Relaxed structures: Fm-3m Ag(110) on R-3m CaCN2(11-20)

8 cells of Ag(110) on 3 of CaCN2(11-20), with [1-12] along [4-40-1]; the film is strained by +2.0% and −2.0% in the plane and +0.5% along its normal. The learned potential PET-MAD placed the film on the substrate, for up to three pairs of terminations. DFT then relaxed up to 6 Å on each side of the interface, with the rest of the substrate held and the rest of the film rigid, and the same atoms of each slab alone.

The interface (Ag64C30Ca30N60), relaxed in r2SCAN+rVV10:
184
Lattice="-7.8787 5.8386 0 -8.258 -5.8386 0 0 0 43.2" pbc="T T F"
N -14.466 -0.651 7.235
N -9.087 -0.651 7.235
N -3.708 -0.651 7.235
C -13.43 0.005 7.208
C -8.051 0.005 7.208
C -2.672 0.005 7.208
N -12.392 0.66 7.215
N -7.013 0.66 7.215
N -1.634 0.66 7.215
Ca -9.496 -2.913 7.356
Ca -11.996 2.926 7.356
Ca -6.617 2.926 7.356
Ca -16.126 0.003 8.92
Ca -10.747 0.003 8.92
Ca -5.368 0.003 8.92
N -7.929 -3.416 9.049
N -11.076 -2.415 9.038
N -5.697 -2.415 9.038
N -10.429 2.423 9.049
N -5.05 2.423 9.049
N -8.197 3.424 9.038
C -12.192 -2.915 9.051
C -6.813 -2.915 9.051
C -9.313 2.923 9.051
N -14.577 -0.477 10.847
N -9.198 -0.477 10.847
N -3.819 -0.477 10.847
C -13.446 0.002 10.838
C -8.067 0.002 10.838
C -2.688 0.002 10.838
N -12.315 0.48 10.836
N -6.936 0.48 10.836
N -1.557 0.48 10.836
Ca -9.504 -2.918 10.893
Ca -12.004 2.921 10.893
Ca -6.625 2.921 10.893
N -7.949 -3.403 12.702
C -6.818 -2.919 12.702
N -11.066 -2.435 12.702
N -5.688 -2.435 12.702
Ca -10.758 0 12.702
Ca -5.379 0 12.702
Ca 0 0 12.702
N -10.449 2.435 12.702
N -5.07 2.435 12.702
C -9.318 2.919 12.702
C -3.939 2.919 12.702
N -8.187 3.404 12.702
Ca -9.508 -2.919 14.536
Ca -4.129 -2.919 14.536
N -14.578 -0.484 14.536
N -9.199 -0.484 14.536
N -3.82 -0.484 14.536
C -13.447 0 14.536
C -8.068 0 14.536
C -2.689 0 14.536
N -12.316 0.484 14.536
N -6.938 0.484 14.536
N -1.559 0.484 14.536
Ca -6.629 2.919 14.536
N -7.949 -3.403 16.369
C -6.818 -2.919 16.369
N -11.066 -2.435 16.369
N -5.688 -2.435 16.369
Ca -10.758 0 16.369
Ca -5.379 0 16.369
Ca 0 0 16.369
N -10.449 2.435 16.369
N -5.07 2.435 16.369
C -9.318 2.919 16.369
C -3.939 2.919 16.369
N -8.187 3.404 16.369
Ca -9.508 -2.919 18.203
Ca -4.129 -2.919 18.203
N -14.578 -0.484 18.203
N -9.199 -0.484 18.203
N -3.82 -0.484 18.203
C -13.447 0 18.203
C -8.068 0 18.203
C -2.689 0 18.203
N -12.316 0.484 18.203
N -6.938 0.484 18.203
N -1.559 0.484 18.203
Ca -6.629 2.919 18.203
Ca -8.249 -5.823 20.002
C -12.192 -2.919 20.031
C -6.823 -2.917 20.031
N -5.692 -2.44 19.996
Ca -10.765 -0.012 20.002
Ca -5.378 0.001 20.011
N -5.064 2.442 19.995
N -7.955 -3.394 20.067
N -11.06 -2.441 20.067
N -10.442 2.424 20.055
C -9.317 2.921 20.055
N -8.193 3.418 20.056
N -9.138 -0.508 21.788
N -3.836 -0.521 21.846
C -8.024 0.011 21.813
C -2.729 -0.004 21.813
N -6.918 0.528 21.847
N -1.615 0.514 21.791
Ca -9.508 -2.916 21.941
Ca -4.16 -2.921 21.891
N -14.578 -0.47 21.887
C -13.444 0.003 21.893
N -12.311 0.477 21.889
Ca -6.595 2.928 21.891
N -5.903 -2.257 23.376
N -4.85 2.268 23.376
C -6.886 -2.954 23.535
C -12.127 -2.873 23.537
Ca -0.149 -0.061 23.518
Ca -10.599 0.072 23.519
Ca -5.376 0.005 23.639
N -7.897 -3.649 23.713
N -11.117 -2.176 23.716
N -10.446 2.434 23.719
C -9.317 2.925 23.714
N -8.188 3.415 23.719
Ag -7.547 -4.299 25.994
Ag -11.474 -1.506 25.995
Ag -7.502 -1.378 25.986
Ag -3.358 -1.403 25.965
Ag -7.398 1.44 25.96
Ag -3.257 1.414 25.987
Ag -11.408 1.615 25.99
Ag -7.228 4.261 25.999
Ag -13.447 0.02 27.226
Ag -5.38 0.018 27.249
Ag -5.497 -2.851 27.347
Ag -9.482 0.038 27.28
Ag -1.278 0 27.283
Ag -9.509 -2.9 27.39
Ag -9.319 2.937 27.412
Ag -5.262 2.887 27.35
Ag -7.517 -4.361 28.796
Ag -11.499 -1.439 28.796
Ag -7.46 -1.432 28.81
Ag -3.419 -1.436 28.805
Ag -11.413 1.48 28.802
Ag -7.341 1.474 28.804
Ag -3.299 1.47 28.81
Ag -7.224 4.397 28.806
Ag -5.48 -2.894 30.248
Ag -13.447 0.02 30.235
Ag -9.423 0.024 30.224
Ag -5.38 0.02 30.213
Ag -1.336 0.015 30.225
Ag -9.319 2.938 30.248
Ag -5.278 2.932 30.249
Ag -9.508 -2.9 30.25
Ag -7.539 -4.359 31.656
Ag -11.478 -1.44 31.656
Ag -7.444 -1.44 31.656
Ag -3.41 -1.44 31.656
Ag -11.383 1.48 31.656
Ag -7.349 1.48 31.656
Ag -3.315 1.48 31.656
Ag -7.254 4.399 31.656
Ag -9.508 -2.895 33.088
Ag -5.474 -2.895 33.088
Ag -13.448 0.024 33.088
Ag -9.414 0.024 33.088
Ag -5.379 0.024 33.088
Ag -1.345 0.024 33.088
Ag -9.319 2.943 33.088
Ag -5.284 2.943 33.088
Ag -7.54 -4.357 34.589
Ag -11.48 -1.438 34.589
Ag -7.446 -1.438 34.589
Ag -3.411 -1.438 34.589
Ag -11.385 1.481 34.589
Ag -7.351 1.481 34.589
Ag -3.317 1.481 34.589
Ag -7.256 4.401 34.589
Ag -9.512 -2.898 35.924
Ag -5.478 -2.898 35.924
Ag -13.451 0.021 35.924
Ag -9.417 0.021 35.924
Ag -5.383 0.021 35.924
Ag -1.349 0.021 35.924
Ag -9.322 2.94 35.924
Ag -5.288 2.94 35.924

The strained slab of Fm-3m Ag(110) alone (Ag64), relaxed in r2SCAN+rVV10:
64
Lattice="-7.8787 5.8386 0 -8.258 -5.8386 0 0 0 23.04" pbc="T T F"
Ag -7.539 -4.353 6.573
Ag -11.476 -1.434 6.573
Ag -7.443 -1.435 6.573
Ag -3.408 -1.434 6.573
Ag -11.383 1.485 6.573
Ag -7.348 1.485 6.572
Ag -3.312 1.486 6.574
Ag -7.255 4.404 6.573
Ag -9.507 -2.893 7.894
Ag -5.473 -2.895 7.892
Ag -13.448 0.025 7.891
Ag -9.412 0.026 7.892
Ag -5.378 0.026 7.892
Ag -1.344 0.025 7.894
Ag -9.318 2.944 7.892
Ag -5.284 2.944 7.891
Ag -7.538 -4.355 9.394
Ag -11.478 -1.436 9.393
Ag -7.441 -1.435 9.393
Ag -3.41 -1.437 9.393
Ag -11.381 1.483 9.393
Ag -7.348 1.484 9.393
Ag -3.314 1.484 9.393
Ag -7.252 4.404 9.393
Ag -9.507 -2.897 10.817
Ag -5.473 -2.897 10.817
Ag -13.446 0.023 10.817
Ag -9.413 0.022 10.817
Ag -5.378 0.023 10.817
Ag -1.345 0.022 10.817
Ag -9.317 2.942 10.817
Ag -5.284 2.942 10.817
Ag -7.537 -4.357 12.249
Ag -11.477 -1.438 12.249
Ag -7.442 -1.438 12.249
Ag -3.408 -1.438 12.249
Ag -11.382 1.481 12.249
Ag -7.348 1.481 12.249
Ag -3.313 1.481 12.249
Ag -7.253 4.401 12.249
Ag -9.507 -2.893 13.68
Ag -5.473 -2.893 13.68
Ag -13.446 0.026 13.68
Ag -9.412 0.026 13.68
Ag -5.378 0.026 13.68
Ag -1.344 0.026 13.68
Ag -9.317 2.945 13.68
Ag -5.283 2.945 13.68
Ag -7.539 -4.356 15.181
Ag -11.478 -1.436 15.181
Ag -7.444 -1.436 15.181
Ag -3.41 -1.436 15.181
Ag -11.384 1.483 15.181
Ag -7.349 1.483 15.181
Ag -3.315 1.483 15.181
Ag -7.255 4.402 15.181
Ag -9.51 -2.896 16.516
Ag -5.476 -2.897 16.516
Ag -13.45 0.023 16.516
Ag -9.416 0.023 16.516
Ag -5.381 0.023 16.516
Ag -1.347 0.023 16.516
Ag -9.321 2.942 16.516
Ag -5.287 2.942 16.516
